Relaxed structures: Cmc21 SrBi2Ta2O9(110) on R-3m SrCN2(11-20)

1 cell of SrBi2Ta2O9(110) on 2 of SrCN2(11-20), with [001] along [1-10-1]; the film is strained by +0.4% and −1.8% in the plane and +0.4% along its normal. The learned potential PET-MAD placed the film on the substrate, for up to three pairs of terminations. DFT then relaxed up to 6 Å on each side of the interface, with the rest of the substrate held and the rest of the film rigid, and the same atoms of each slab alone.

The interface (16 Bi, 20 C, 40 N, 72 O, 28 Sr and 16 Ta atoms), relaxed in r2SCAN+rVV10:
192
Lattice="5.533 0 0 -0.113 12.4723 0 0 0 56" pbc="T T F"
C 2.785 0.012 7.464
N 3.799 0.703 7.472
N 4.482 5.555 7.493
C -0.038 6.248 7.464
N 0.976 6.94 7.472
N 1.659 11.791 7.493
Sr 4.147 3.13 7.553
Sr 1.325 9.366 7.553
Sr 0.011 0.004 9.274
Sr 2.721 6.241 9.274
N 0.255 2.61 9.386
C 1.369 3.121 9.381
N 2.483 3.634 9.364
N 2.965 8.847 9.386
C 4.079 9.357 9.381
N 5.193 9.87 9.364
C 2.769 0 11.322
N 3.892 0.503 11.321
N 4.357 5.734 11.333
C -0.054 6.236 11.322
N 1.069 6.739 11.321
N 1.534 11.97 11.333
Sr 4.125 3.118 11.374
Sr 1.302 9.355 11.374
Sr 0 0 13.326
N 0.232 2.61 13.326
C 1.355 3.118 13.326
N 2.478 3.626 13.326
Sr 2.71 6.236 13.326
N 2.942 8.846 13.326
C 4.065 9.354 13.326
N 5.188 9.863 13.326
C 2.767 0 15.302
N 3.889 0.508 15.302
Sr 4.122 3.118 15.302
N 4.354 5.728 15.302
C -0.057 6.236 15.302
N 1.066 6.744 15.302
Sr 1.298 9.354 15.302
N 1.531 11.964 15.302
Sr 0 0 17.278
N 0.232 2.61 17.278
C 1.355 3.118 17.278
N 2.478 3.626 17.278
Sr 2.71 6.236 17.278
N 2.942 8.846 17.278
C 4.065 9.354 17.278
N 5.188 9.863 17.278
C 2.767 0 19.254
N 3.889 0.508 19.254
Sr 4.122 3.118 19.254
N 4.354 5.728 19.254
C -0.057 6.236 19.254
N 1.066 6.744 19.254
Sr 1.298 9.354 19.254
N 1.531 11.964 19.254
N 2.393 3.649 21.094
N 0.197 2.554 21.249
C 1.295 3.103 21.172
Sr 2.683 6.261 21.163
Sr 5.396 12.413 21.241
C 4.059 9.346 21.332
N 5.2 9.809 21.284
N 2.918 8.881 21.376
N 0.876 6.783 22.962
N 3.761 0.45 23.126
Sr 3.966 3.042 23.119
C 5.325 6.218 23.071
N 4.242 5.647 23.178
C 2.53 12.434 23.244
Sr 1.212 9.32 23.423
N 1.403 11.946 23.364
N 1.923 3.526 24.511
N 4.566 9.934 24.816
C 0.881 3.059 24.923
Sr 2.362 5.966 24.861
Sr 5.35 0.027 25.169
N 5.318 2.646 25.35
C 4.234 8.872 25.314
N 3.971 7.837 25.939
O 1.292 8.029 26.062
Bi 5.169 4.538 27.174
O 0.81 11.813 27.199
O 2.51 5.82 27.34
Ta 2.436 7.691 27.469
O 2.788 9.859 27.564
Sr 5.241 9.548 27.735
O 1.04 3.249 28.002
O 3.832 3.273 28.109
Ta 2.217 11.49 28.393
O 2.978 0.722 28.758
O 1.14 7.85 28.917
O 3.912 7.739 28.952
Bi 5.033 1.731 29.185
O 5.396 5.379 29.249
Bi 2.31 4.214 29.394
O 1.098 10.814 29.711
O 3.866 10.907 29.735
Ta 5.245 7.02 30.177
O 3.809 2.687 30.738
O 1.073 2.786 30.692
Sr 2.485 8.94 30.741
O 5.286 8.888 30.98
Ta 5.167 10.97 31.12
O 5.488 0.356 31.241
O 1.208 6.611 31.479
O 3.969 6.567 31.593
Bi 2.242 1.266 31.665
O 1.211 10.681 32.389
Bi 5.047 3.546 32.456
O 3.981 10.647 32.6
O 2.553 4.43 32.876
Ta 2.471 6.291 32.945
O 2.536 8.379 33.147
O 1.006 2.069 33.328
O 3.771 2.044 33.435
Sr 5.192 8.326 33.376
Ta 2.452 10.349 33.845
O 1.06 6.415 34.302
O 3.827 6.369 34.447
Bi 5.041 0.55 34.641
O 2.53 12.048 34.623
Bi 2.278 3.036 34.843
O 5.345 3.996 34.873
O 1.049 9.668 35.041
O 3.815 9.642 35.186
Ta 5.245 5.694 35.636
O 1.019 1.542 36.062
Sr 2.432 7.72 36.106
O 3.791 1.516 36.164
O 5.299 7.672 36.344
Ta 5.223 9.752 36.537
O 5.308 11.617 36.613
O 1.241 5.408 36.891
Bi 2.278 0.029 37.026
O 4.006 5.362 37.098
O 1.222 9.494 37.811
Bi 5.058 2.359 37.878
O 3.992 9.46 38.021
O 2.564 3.243 38.297
Ta 2.482 5.104 38.367
O 2.547 7.192 38.568
O 1.017 0.882 38.749
Sr 5.203 7.139 38.798
O 3.782 0.857 38.856
Ta 2.463 9.162 39.266
O 1.071 5.228 39.724
O 3.838 5.182 39.869
O 2.541 10.861 40.044
Bi 4.938 11.836 40.063
Bi 2.289 1.849 40.264
O 5.356 2.809 40.294
O 1.06 8.481 40.462
O 3.826 8.455 40.607
Ta 5.256 4.508 41.058
O 1.03 0.355 41.483
Sr 2.443 6.533 41.528
O 3.802 0.33 41.585
O 5.31 6.485 41.766
Ta 5.234 8.566 41.959
O 5.319 10.43 42.035
O 1.251 4.221 42.312
Bi 2.176 11.315 42.448
O 4.016 4.175 42.52
O 1.175 8.275 43.319
Bi 5.042 1.167 43.355
O 3.941 8.288 43.386
O 2.728 2.057 43.741
Ta 2.461 3.893 43.799
O 2.562 5.98 43.882
Sr 5.308 5.91 44.12
O 0.931 12.129 44.223
O 3.708 12.105 44.275
Ta 2.45 7.803 44.691
O 1.204 3.994 45.241
O 3.93 4.161 45.217
Bi 4.968 10.715 45.524
O 2.539 9.451 45.678
Bi 2.346 0.561 45.827
O 5.41 1.677 45.811
O 4.007 7.099 45.841
O 1.228 7.038 45.948
Ta 5.034 3.372 46.486
O 0.946 11.545 46.908
O 3.608 11.588 46.911
Sr 2.479 5.198 47.22
O 0.045 5.148 47.444
Ta 5.092 7.123 47.357
O 0.168 8.884 47.646
O 3.693 3.062 47.66
Bi 2.186 10.034 47.682
O 3.692 6.966 48.494

The strained slab of Cmc21 SrBi2Ta2O9(110) alone (16 Bi, 72 O, 8 Sr and 16 Ta atoms), relaxed in r2SCAN+rVV10:
112
Lattice="5.533 0 0 -0.113 12.4723 0 0 0 35.84" pbc="T T F"
O 0.894 7.841 6.903
Bi 5.002 4.822 7.677
O 2.972 5.985 7.709
O 0.894 11.765 7.71
O 2.81 9.694 7.906
Ta 2.321 7.724 8.009
Sr 5.234 9.64 8.166
O 0.913 3.31 8.455
O 3.776 3.305 8.463
Ta 2.245 11.478 8.872
O 3.981 7.805 9.434
O 2.746 0.706 9.508
O 1.24 7.757 9.535
Bi 5.072 1.826 9.556
O 5.32 5.407 9.691
Bi 2.28 4.154 9.837
O 3.945 10.853 10.126
O 1.147 10.704 10.159
Ta 5.222 7.045 10.681
O 1.059 2.764 11.105
O 3.81 2.737 11.151
Sr 2.534 8.943 11.25
O 5.312 8.876 11.481
O 0.013 0.333 11.633
Ta 5.202 10.96 11.574
O 1.174 6.572 11.989
Bi 2.269 1.244 12.054
O 3.947 6.573 12.053
Bi 5.058 3.541 12.92
O 1.223 10.676 12.853
O 3.993 10.642 13.064
O 2.565 4.425 13.339
Ta 2.483 6.285 13.409
O 2.548 8.373 13.61
O 1.018 2.063 13.791
Sr 5.204 8.32 13.84
O 3.783 2.039 13.899
Ta 2.464 10.344 14.309
O 1.072 6.409 14.766
O 3.838 6.363 14.911
Bi 5.052 0.545 15.105
O 2.542 12.042 15.087
Bi 2.29 3.031 15.307
O 5.356 3.991 15.337
O 1.061 9.662 15.505
O 3.827 9.636 15.65
Ta 5.257 5.689 16.1
O 1.03 1.536 16.526
O 3.803 1.511 16.628
Sr 2.444 7.714 16.57
O 5.311 7.666 16.808
Ta 5.235 9.747 17.001
O 5.32 11.611 17.077
O 1.252 5.402 17.355
Bi 2.29 0.024 17.49
O 4.017 5.357 17.562
Bi 5.069 2.354 18.342
O 1.234 9.489 18.275
O 4.004 9.455 18.485
O 2.576 3.238 18.761
Ta 2.493 5.098 18.831
O 2.558 7.186 19.032
O 1.029 0.877 19.213
O 3.794 0.852 19.32
Sr 5.214 7.133 19.262
Ta 2.474 9.157 19.73
O 1.082 5.222 20.188
O 3.849 5.176 20.333
O 2.552 10.855 20.508
Bi 4.95 11.83 20.527
Bi 2.3 1.844 20.728
O 5.367 2.804 20.758
O 1.071 8.475 20.926
O 3.837 8.449 21.071
Ta 5.268 4.502 21.522
O 1.041 0.35 21.947
O 3.814 0.324 22.049
Sr 2.455 6.527 21.992
O 5.321 6.479 22.23
Ta 5.246 8.56 22.423
O 5.33 10.424 22.499
O 1.263 4.215 22.776
Bi 2.188 11.309 22.912
O 4.028 4.17 22.983
Bi 5.054 1.162 23.819
O 1.187 8.269 23.783
O 3.952 8.283 23.85
O 2.74 2.051 24.205
Ta 2.473 3.887 24.263
O 2.573 5.975 24.346
Sr 5.32 5.905 24.584
O 0.942 12.124 24.686
O 3.72 12.1 24.739
Ta 2.462 7.797 25.155
O 1.216 3.989 25.705
O 3.941 4.155 25.68
Bi 4.98 10.709 25.988
O 2.551 9.446 26.142
Bi 2.358 0.556 26.291
O 5.422 1.671 26.274
O 4.019 7.094 26.305
O 1.24 7.033 26.412
Ta 5.046 3.366 26.95
O 0.958 11.54 27.372
O 3.62 11.582 27.375
Sr 2.491 5.193 27.684
Ta 5.104 7.118 27.821
O 0.057 5.142 27.908
O 3.704 3.057 28.123
O 0.18 8.878 28.11
Bi 2.197 10.028 28.146
O 3.704 6.96 28.958

The interface (16 Bi, 20 C, 40 N, 72 O, 28 Sr and 16 Ta atoms), relaxed in r2SCAN+rVV10:
192
Lattice="5.533 0 0 -0.113 12.4723 0 0 0 56" pbc="T T F"
C 2.785 0.012 7.277
N 3.799 0.703 7.285
N 4.482 5.555 7.306
C -0.038 6.248 7.277
N 0.976 6.94 7.285
N 1.659 11.791 7.306
Sr 4.147 3.13 7.365
Sr 1.325 9.366 7.365
Sr 0.011 0.004 9.086
Sr 2.721 6.241 9.086
N 0.255 2.61 9.199
C 1.369 3.121 9.193
N 2.483 3.634 9.176
N 2.965 8.847 9.199
C 4.079 9.357 9.193
N 5.193 9.87 9.176
C 2.769 0 11.134
N 3.892 0.503 11.133
N 4.357 5.734 11.145
C -0.054 6.236 11.134
N 1.069 6.739 11.133
N 1.534 11.97 11.145
Sr 4.125 3.118 11.186
Sr 1.302 9.355 11.186
Sr 0 0 13.138
N 0.232 2.61 13.138
C 1.355 3.118 13.138
N 2.478 3.626 13.138
Sr 2.71 6.236 13.138
N 2.942 8.846 13.138
C 4.065 9.354 13.138
N 5.188 9.863 13.138
C 2.767 0 15.114
N 3.889 0.508 15.114
Sr 4.122 3.118 15.114
N 4.354 5.728 15.114
C -0.057 6.236 15.114
N 1.066 6.744 15.114
Sr 1.298 9.354 15.114
N 1.531 11.964 15.114
Sr 0 0 17.09
N 0.232 2.61 17.09
C 1.355 3.118 17.09
N 2.478 3.626 17.09
Sr 2.71 6.236 17.09
N 2.942 8.846 17.09
C 4.065 9.354 17.09
N 5.188 9.863 17.09
C 2.767 0 19.066
N 3.889 0.508 19.066
Sr 4.122 3.118 19.066
N 4.354 5.728 19.066
C -0.057 6.236 19.066
N 1.066 6.744 19.066
Sr 1.298 9.354 19.066
N 1.531 11.964 19.066
N 0.257 2.643 20.937
Sr 0.032 0.038 21.008
C 1.381 3.136 21.008
C 4.032 9.346 21.031
N 5.147 9.866 20.985
N 2.507 3.634 21.074
Sr 2.722 6.208 21.088
N 2.919 8.821 21.073
N 3.856 0.552 22.948
Sr 4.189 3.142 23.034
Sr 1.212 9.287 22.955
N 1.6 11.82 22.968
C 2.672 12.422 22.958
N 4.4 5.773 23.103
C 0.015 6.22 23.164
N 1.159 6.675 23.226
N 0.912 2.413 24.046
N 4.811 10.033 24.575
C 1.739 3.043 24.672
Sr 0.021 0.078 24.755
C 3.781 9.453 24.87
N 2.745 8.818 25.136
Sr 2.901 6.205 25.206
N 2.641 3.672 25.265
O 5.212 1.829 26.569
Bi 0.925 8.956 26.766
O 0.434 11.743 27.231
O 4.332 5.806 27.312
O 1.451 6.864 27.301
Sr 3.489 3.428 27.628
Ta 0.5 0.959 27.916
O 0.601 3.935 28.273
O 2.197 9.716 28.269
Ta 0.293 5.735 28.41
O 5.23 8.708 28.631
O 2.207 1.46 28.658
O 4.865 1.192 29.342
Bi 3.204 8.164 29.383
Bi 0.437 10.456 29.799
O 1.859 5.733 29.907
O 4.728 5.691 30.057
Ta 3.151 1.082 30.431
O 3.29 3.266 30.435
O 2.797 11.744 30.374
Sr 0.353 3.265 30.759
O 1.684 9.146 30.897
O 4.335 9.322 30.951
Ta 3.129 5.167 31.194
O 1.696 1.351 31.682
O 4.447 1.131 31.921
O 3.294 6.84 32.098
Bi 0.086 7.721 32.155
O 0.489 11.304 32.281
Bi 2.889 10.291 32.359
O 1.768 4.485 32.461
O 4.523 4.443 32.625
Ta 0.421 0.496 33.075
Sr 3.141 2.521 33.545
O 1.614 8.816 33.501
O 4.387 8.791 33.602
O 0.474 2.473 33.783
Ta 0.399 4.554 33.976
O 0.483 6.418 34.052
O 1.949 0.21 34.33
O 4.714 0.164 34.537
Bi 2.874 7.303 34.465
O 1.93 4.296 35.25
Bi 0.12 9.633 35.317
O 4.7 4.262 35.46
O 3.159 10.517 35.736
Ta 3.077 12.378 35.805
O 3.255 1.994 36.007
Sr 0.378 1.941 36.237
O 1.612 8.156 36.188
O 4.377 8.131 36.295
Ta 3.171 3.964 36.705
O 1.779 0.029 37.163
O 4.433 12.456 37.308
O 3.249 5.663 37.483
Bi 0.114 6.637 37.502
Bi 2.884 9.124 37.703
O 0.418 10.084 37.733
O 1.768 3.283 37.901
O 4.534 3.256 38.046
Ta 0.318 11.782 38.497
O 1.625 7.629 38.922
Sr 3.151 1.334 38.967
O 4.397 7.604 39.024
O 0.485 1.286 39.205
Ta 0.409 3.367 39.398
O 0.494 5.231 39.474
O 1.847 11.495 39.751
Bi 2.885 6.116 39.886
O 4.612 11.449 39.958
O 1.941 3.109 40.671
Bi 0.131 8.446 40.738
O 4.711 3.075 40.882
O 3.17 9.33 41.157
Ta 3.088 11.191 41.227
O 3.266 0.807 41.428
O 1.623 6.969 41.609
Sr 0.389 0.754 41.658
O 4.388 6.944 41.717
Ta 3.182 2.777 42.126
O 1.677 11.315 42.584
O 4.444 11.269 42.729
O 3.26 4.476 42.905
Bi 0.124 5.45 42.923
O 0.514 8.897 43.044
Bi 2.85 8.025 43.068
O 1.749 2.068 43.339
O 4.509 2.013 43.549
Ta 0.31 10.538 43.956
O 1.589 6.464 44.243
O 4.391 6.521 44.411
Sr 3.176 0.028 44.461
O 0.478 0 44.809
Ta 0.411 2.156 44.832
O 0.452 3.994 44.86
O 1.953 10.155 45.044
O 4.603 9.862 45.199
Bi 2.931 5.099 45.274
O 2.043 1.894 46.016
Bi 0.149 7.513 46.026
O 4.888 1.89 46.581
Ta 2.992 9.937 46.695
O 2.015 6.428 46.791
O 4.765 5.848 46.985
O 3.593 11.647 46.983
Ta 3.192 2.3 47.443
Sr 0.544 12.221 47.428
O 3.926 8.418 47.462
O 1.449 9.951 47.674
O 3.029 4.037 48.018
Bi 3.344 6.386 48.361
O 2.547 1.195 48.688

The strained slab of Cmc21 SrBi2Ta2O9(110) alone (16 Bi, 72 O, 8 Sr and 16 Ta atoms), relaxed in r2SCAN+rVV10:
112
Lattice="5.533 0 0 -0.113 12.4723 0 0 0 35.84" pbc="T T F"
O 5.306 2.064 6.819
Bi 0.595 9.38 7.18
O 0.206 11.704 7.51
O 4.278 5.775 7.853
Ta 0.419 0.975 8.075
Sr 3.393 3.511 8.096
O 1.199 7.343 8.052
O 0.875 4.09 8.572
O 1.987 9.926 8.576
O 4.808 9.313 8.741
Ta 0.288 5.819 8.828
O 2.091 1.402 8.976
O 4.776 1.36 9.49
Bi 2.952 8.26 9.538
O 1.927 5.887 10.298
Bi 0.234 10.646 10.268
O 4.821 5.687 10.503
Ta 3.169 1.092 10.699
O 3.263 3.319 10.704
O 3.023 11.749 10.682
Sr 0.384 3.249 11.051
O 1.621 9.21 11.137
O 4.345 9.291 11.274
Ta 3.151 5.205 11.549
O 1.732 1.31 11.983
O 4.509 1.197 12.18
O 3.341 6.862 12.481
Bi 0.061 7.712 12.451
O 0.429 11.294 12.623
Bi 2.908 10.244 12.672
O 1.78 4.488 12.78
O 4.531 4.454 12.943
Ta 0.428 0.507 13.393
O 1.622 8.826 13.819
Sr 3.148 2.532 13.863
O 4.394 8.801 13.921
O 0.482 2.484 14.101
Ta 0.406 4.565 14.295
O 0.491 6.429 14.37
O 1.956 0.22 14.648
Bi 2.881 7.314 14.783
O 4.721 0.174 14.855
O 1.938 4.307 15.568
Bi 0.127 9.644 15.635
O 4.708 4.272 15.779
O 3.167 10.527 16.054
Ta 3.085 12.388 16.124
O 3.263 2.004 16.325
O 1.62 8.166 16.506
Sr 0.386 1.951 16.555
O 4.385 8.142 16.614
Ta 3.179 3.974 17.023
O 1.787 0.04 17.481
O 4.44 12.466 17.626
O 3.257 5.673 17.802
Bi 0.121 6.648 17.82
Bi 2.892 9.134 18.022
O 0.425 10.094 18.052
O 1.776 3.293 18.219
O 4.542 3.267 18.364
Ta 0.326 11.792 18.815
O 1.632 7.639 19.241
Sr 3.159 1.345 19.285
O 4.405 7.614 19.342
O 0.493 1.297 19.523
Ta 0.417 3.378 19.716
O 0.502 5.242 19.792
O 1.854 11.505 20.07
Bi 2.892 6.127 20.205
O 4.619 11.46 20.277
O 1.949 3.12 20.99
Bi 0.138 8.457 21.056
O 4.719 3.085 21.2
O 3.178 9.341 21.476
Ta 3.095 11.201 21.545
O 3.273 0.817 21.747
O 1.631 6.98 21.928
Sr 0.396 0.764 21.977
O 4.396 6.955 22.035
Ta 3.189 2.787 22.445
O 1.684 11.325 22.903
O 4.451 11.279 23.048
O 3.267 4.486 23.223
Bi 0.132 5.461 23.242
Bi 2.858 8.035 23.387
O 0.522 8.907 23.362
O 1.757 2.078 23.657
O 4.516 2.023 23.868
Ta 0.317 10.548 24.275
O 1.597 6.474 24.561
O 4.399 6.532 24.73
Sr 3.184 0.039 24.779
O 0.485 0.011 25.127
Ta 0.418 2.167 25.15
O 0.459 4.004 25.179
O 1.961 10.166 25.362
O 4.61 9.873 25.518
Bi 2.939 5.109 25.592
O 2.05 1.904 26.334
Bi 0.157 7.523 26.345
O 4.896 1.9 26.9
Ta 2.999 9.947 27.013
O 2.023 6.439 27.109
O 4.773 5.858 27.303
O 3.601 11.658 27.301
Sr 0.551 12.232 27.747
Ta 3.2 2.31 27.762
O 3.933 8.429 27.78
O 1.456 9.961 27.992
O 3.037 4.048 28.336
Bi 3.352 6.396 28.679
O 2.554 1.206 29.006

The interface (16 Bi, 20 C, 40 N, 72 O, 28 Sr and 16 Ta atoms), relaxed in r2SCAN+rVV10:
192
Lattice="5.533 0 0 -0.113 12.4723 0 0 0 56" pbc="T T F"
C 2.785 0.012 7.34
N 3.799 0.703 7.347
C -0.038 6.248 7.34
N 0.976 6.94 7.347
Sr 4.147 3.13 7.428
N 4.482 5.555 7.369
Sr 1.325 9.366 7.428
N 1.659 11.791 7.369
Sr 0.011 0.004 9.149
Sr 2.721 6.241 9.149
N 2.483 3.634 9.239
N 5.193 9.87 9.239
N 0.255 2.61 9.262
C 1.369 3.121 9.256
N 2.965 8.847 9.262
C 4.079 9.357 9.256
C 2.769 0 11.197
N 3.892 0.503 11.196
Sr 4.125 3.118 11.249
N 4.357 5.734 11.208
C -0.054 6.236 11.197
N 1.069 6.739 11.196
Sr 1.302 9.355 11.249
N 1.534 11.97 11.208
Sr 0 0 13.201
N 0.232 2.61 13.201
C 1.355 3.118 13.201
N 2.478 3.626 13.201
Sr 2.71 6.236 13.201
N 2.942 8.846 13.201
C 4.065 9.354 13.201
N 5.188 9.863 13.201
C 2.767 0 15.177
N 3.889 0.508 15.177
Sr 4.122 3.118 15.177
N 4.354 5.728 15.177
C -0.057 6.236 15.177
N 1.066 6.744 15.177
Sr 1.298 9.354 15.177
N 1.531 11.964 15.177
Sr 0 0 17.153
N 0.232 2.61 17.153
C 1.355 3.118 17.153
N 2.478 3.626 17.153
Sr 2.71 6.236 17.153
N 2.942 8.846 17.153
C 4.065 9.354 17.153
N 5.188 9.863 17.153
C 2.767 0 19.129
N 3.889 0.508 19.129
Sr 4.122 3.118 19.129
N 4.354 5.728 19.129
C -0.057 6.236 19.129
N 1.066 6.744 19.129
Sr 1.298 9.354 19.129
N 1.531 11.964 19.129
C 1.321 3.12 21.112
N 2.448 3.614 21.064
Sr 2.709 6.249 21.14
N 2.938 8.84 21.058
C 4.058 9.347 21.089
N 5.179 9.855 21.116
Sr -0.105 12.452 21.074
N 0.199 2.62 21.158
C 2.79 -0.001 23.029
N 3.913 0.504 23.019
Sr 3.977 3.082 23.034
N 1.557 11.969 23.027
C 5.432 6.153 23.131
N 0.989 6.714 23.097
Sr 1.31 9.319 23.101
N 4.335 5.589 23.169
N 3.247 8.511 24.488
N 1.966 3.693 24.569
C 4.217 9.163 24.794
Sr 5.407 12.396 24.966
Sr 2.688 6.159 25.08
N 5.225 9.83 25.099
C 1.579 2.811 25.299
N 1.144 1.895 26.021
O 3.869 1.048 26.402
O 1.571 11.694 26.944
O 3.396 5.213 27.209
Ta 2.38 0.867 27.49
Bi 5.029 10.408 27.494
Sr 5 2.739 27.892
O 0.827 8.915 28.111
O 2.442 2.845 28.178
O 3.661 8.866 28.152
Ta 2.39 4.804 28.718
O 0.789 0.874 28.923
O 3.566 0.553 29.075
O 1.902 6.534 29.273
Bi 5.082 7.447 29.304
O 0.626 4.205 29.507
Bi 2.272 9.739 29.568
O 5.107 10.831 29.748
O 3.523 4.397 30.116
Ta 5.133 0.15 30.271
Sr 2.333 2.077 30.734
O 3.58 8.375 30.828
O 0.849 8.487 30.803
O 5.046 2.183 30.934
Ta 5.161 4.224 31.247
O 5.321 6.085 31.407
O 0.956 12.423 31.605
Bi 2.056 6.911 31.759
O 3.731 12.338 31.761
O 1.122 3.942 32.481
Bi 4.845 9.279 32.548
O 3.892 3.908 32.691
O 2.351 10.163 32.967
Ta 2.269 12.024 33.037
O 2.447 1.639 33.238
O 0.804 7.802 33.419
Sr 5.103 1.586 33.468
O 3.569 7.777 33.526
Ta 2.363 3.61 33.936
O 0.858 12.147 34.394
O 3.625 12.102 34.539
O 2.441 5.308 34.715
Bi 4.839 6.283 34.733
Bi 2.076 8.769 34.934
O 5.143 9.729 34.964
O 0.96 2.928 35.132
O 3.726 2.902 35.277
Ta 5.043 11.427 35.728
Sr 2.343 0.98 36.198
O 0.817 7.275 36.153
O 3.589 7.249 36.255
O 5.21 0.932 36.436
Ta 5.134 3.013 36.629
O 5.219 4.877 36.705
O 1.039 11.141 36.982
Bi 2.076 5.762 37.118
O 3.804 11.095 37.19
O 1.133 2.755 37.902
Bi 4.856 8.092 37.969
O 3.903 2.721 38.113
O 2.362 8.976 38.389
Ta 2.28 10.837 38.458
O 2.458 0.452 38.659
O 0.815 6.615 38.841
Sr 5.114 0.399 38.89
O 3.58 6.59 38.948
Ta 2.374 2.423 39.358
O 0.869 10.96 39.816
O 3.636 10.915 39.961
O 2.452 4.122 40.136
Bi 4.849 5.096 40.154
Bi 2.087 7.582 40.356
O 5.154 8.542 40.386
O 0.971 1.741 40.554
O 3.737 1.715 40.699
Ta 5.054 10.24 41.149
O 0.828 6.088 41.575
Sr 2.241 12.266 41.619
O 3.6 6.062 41.677
O 5.108 12.218 41.857
Ta 5.145 1.826 42.05
O 5.23 3.69 42.126
O 1.049 9.954 42.404
Bi 2.087 4.575 42.539
O 3.814 9.908 42.611
O 1.065 1.52 43.381
Bi 4.857 6.855 43.445
O 3.845 1.557 43.538
O 2.375 7.744 43.756
Ta 2.343 9.579 43.878
O 2.327 11.726 43.988
Sr 4.971 11.629 44.211
O 3.569 5.343 44.335
O 0.797 5.401 44.314
Ta 2.446 1.057 44.78
O 0.742 9.73 45.104
O 3.493 9.769 45.406
Bi 4.947 3.928 45.634
O 2.118 2.7 45.727
O 0.959 0.19 45.922
Bi 2.276 6.319 45.896
O 4.661 7.387 45.965
O 3.67 0.414 46.16
Ta 5.224 9.084 46.517
O 3.467 4.769 46.984
O 0.808 4.857 47.009
Sr 2.313 10.884 47.347
Ta 5.397 0.401 47.402
O 5.266 2.279 47.529
O 4.772 10.823 47.48
O 1.113 8.719 47.594
Bi 2.023 3.324 47.731
O 1.165 0.122 48.629

The strained slab of Cmc21 SrBi2Ta2O9(110) alone (16 Bi, 72 O, 8 Sr and 16 Ta atoms), relaxed in r2SCAN+rVV10:
112
Lattice="5.533 0 0 -0.113 12.4723 0 0 0 35.84" pbc="T T F"
O 3.956 1.057 6.907
Bi 5.215 10.598 7.631
O 1.713 11.714 7.648
O 3.905 5.071 7.771
O 2.069 2.946 7.877
Ta 2.504 0.969 7.994
Sr 5.118 2.922 8.083
O 0.881 9.036 8.385
O 3.746 9.054 8.425
Ta 2.515 4.762 8.899
O 0.823 1.085 9.337
O 3.559 0.949 9.544
O 2.059 6.458 9.48
Bi 5.044 7.589 9.472
O 4.969 11.129 9.659
Bi 2.336 9.873 9.8
O 0.807 4.071 9.985
O 3.591 4.088 10.275
Ta 5.176 0.303 10.64
O 0.843 8.541 11.042
O 3.584 8.436 11.088
Sr 2.278 2.2 11.203
O 5.091 2.133 11.424
Ta 5.169 4.248 11.539
O 5.231 6.092 11.643
O 0.958 12.336 11.895
Bi 2.043 6.989 11.982
O 3.735 12.266 12.06
O 1.117 3.934 12.806
Bi 4.839 9.271 12.873
O 3.887 3.899 13.016
O 2.346 10.155 13.292
Ta 2.264 12.015 13.362
O 2.441 1.631 13.563
O 0.799 7.794 13.744
Sr 5.098 1.578 13.793
O 3.564 7.769 13.851
Ta 2.358 3.601 14.261
O 0.853 12.139 14.719
O 3.619 12.093 14.864
O 2.436 5.3 15.04
Bi 4.833 6.275 15.058
Bi 2.071 8.761 15.259
O 5.137 9.721 15.289
O 0.955 2.92 15.457
O 3.72 2.894 15.602
Ta 5.038 11.419 16.053
Sr 2.338 0.972 16.523
O 0.811 7.266 16.478
O 3.584 7.241 16.58
O 5.205 0.924 16.761
Ta 5.129 3.005 16.954
O 5.214 4.869 17.03
O 1.033 11.132 17.307
Bi 2.071 5.754 17.443
O 3.798 11.087 17.515
O 1.127 2.747 18.227
Bi 4.85 8.084 18.294
O 3.898 2.712 18.438
O 2.357 8.967 18.714
Ta 2.274 10.828 18.783
O 2.452 0.444 18.985
Sr 5.108 0.391 19.215
O 0.809 6.606 19.166
O 3.575 6.582 19.273
Ta 2.368 2.414 19.683
O 0.863 10.952 20.14
O 3.63 10.906 20.285
O 2.446 4.113 20.461
Bi 4.844 5.088 20.479
Bi 2.081 7.574 20.681
O 5.148 8.534 20.711
O 0.965 1.733 20.879
O 3.731 1.707 21.024
Ta 5.049 10.232 21.474
O 0.822 6.079 21.9
Sr 2.236 12.257 21.944
O 3.595 6.054 22.002
O 5.102 12.209 22.182
Ta 5.14 1.818 22.375
O 5.224 3.682 22.451
O 1.044 9.945 22.729
Bi 2.082 4.567 22.864
O 3.809 9.9 22.936
O 1.06 1.511 23.706
Bi 4.852 6.847 23.77
O 3.839 1.549 23.863
O 2.369 7.736 24.081
Ta 2.337 9.571 24.203
O 2.321 11.717 24.313
Sr 4.966 11.621 24.536
O 0.791 5.393 24.639
O 3.563 5.334 24.66
Ta 2.44 1.048 25.105
O 0.737 9.722 25.429
O 3.488 9.761 25.731
Bi 4.941 3.92 25.959
O 2.112 2.692 26.052
O 0.954 0.182 26.247
Bi 2.27 6.31 26.221
O 4.656 7.378 26.29
O 3.664 0.405 26.485
Ta 5.219 9.075 26.842
O 0.802 4.849 27.334
O 3.462 4.76 27.309
Ta 5.391 0.392 27.727
Sr 2.308 10.876 27.672
O 4.767 10.814 27.805
O 5.261 2.271 27.854
O 1.107 8.71 27.919
Bi 2.017 3.315 28.056
O 1.159 0.113 28.954
